Relaxed crystal structures

Zn(N3)2 (P21/c), relaxed in r2SCAN+rVV10:
{"group": "P2_1/c", "cell": {"a": 3.433, "b": 16.053, "c": 7.275, "beta": 111.31}, "sites": [["Zn", "4e", 0.0558, 0.0847, 0.1026], ["N", "4e", 0.1604, 0.5378, 0.6741], ["N", "4e", 0.1965, 0.74, 0.6392], ["N", "4e", 0.2962, 0.7016, 0.2324], ["N", "4e", 0.3633, 0.0961, 0.5355], ["N", "4e", 0.3938, 0.6386, 0.3318], ["N", "4e", 0.4065, 0.5677, 0.8233]]}

Ag2ZnBr2Cl2 (Pmn21), relaxed in r2SCAN+rVV10:
{"group": "Pmn2_1", "cell": {"a": 7.644, "b": 7.388, "c": 6.434}, "sites": [["Ag", "4b", 0.206, 0.1922, 0], ["Zn", "2a", 0, 0.6855, 0.0197], ["Br", "4b", 0.2632, 0.8414, 0.9181], ["Cl", "2a", 0, 0.4219, 0.8362], ["Cl", "2a", 0, 0.6468, 0.3659]]}

Ag2ZnBr2Cl2 (C2), relaxed in r2SCAN+rVV10:
{"group": "C2", "cell": {"a": 8.205, "b": 10.712, "c": 5.684, "beta": 133.49}, "sites": [["Zn", "2a", 0, 0, 0], ["Ag", "2a", 0, 0.5162, 0], ["Ag", "2b", 0, 0.7312, 0.5], ["Cl", "4c", 0.1946, 0.1266, 0.9442], ["Br", "4c", 0.7414, 0.869, 0.5337]]}

ZnAl2Se4 (I-4), relaxed in r2SCAN+rVV10:
{"group": "I-4", "cell": {"a": 5.535, "c": 10.854}, "sites": [["Zn", "2a", 0, 0, 0], ["Al", "2b", 0, 0, 0.5], ["Al", "2c", 0, 0.5, 0.25], ["Se", "8g", 0.2364, 0.2541, 0.6322]]}

ZnInGaTe4 (I-4), relaxed in r2SCAN+rVV10:
{"group": "I-4", "cell": {"a": 6.017, "c": 12.229}, "sites": [["Zn", "2a", 0, 0, 0], ["In", "2c", 0, 0.5, 0.25], ["Ga", "2b", 0, 0, 0.5], ["Te", "8g", 0.2199, 0.2763, 0.6276]]}

Zn2GeSe4 (I-4), relaxed in r2SCAN+rVV10:
{"group": "I-4", "cell": {"a": 5.451, "c": 11.024}, "sites": [["Zn", "2a", 0, 0, 0], ["Ge", "2b", 0, 0, 0.5], ["Zn", "2c", 0, 0.5, 0.25], ["Se", "8g", 0.2238, 0.2613, 0.6322]]}
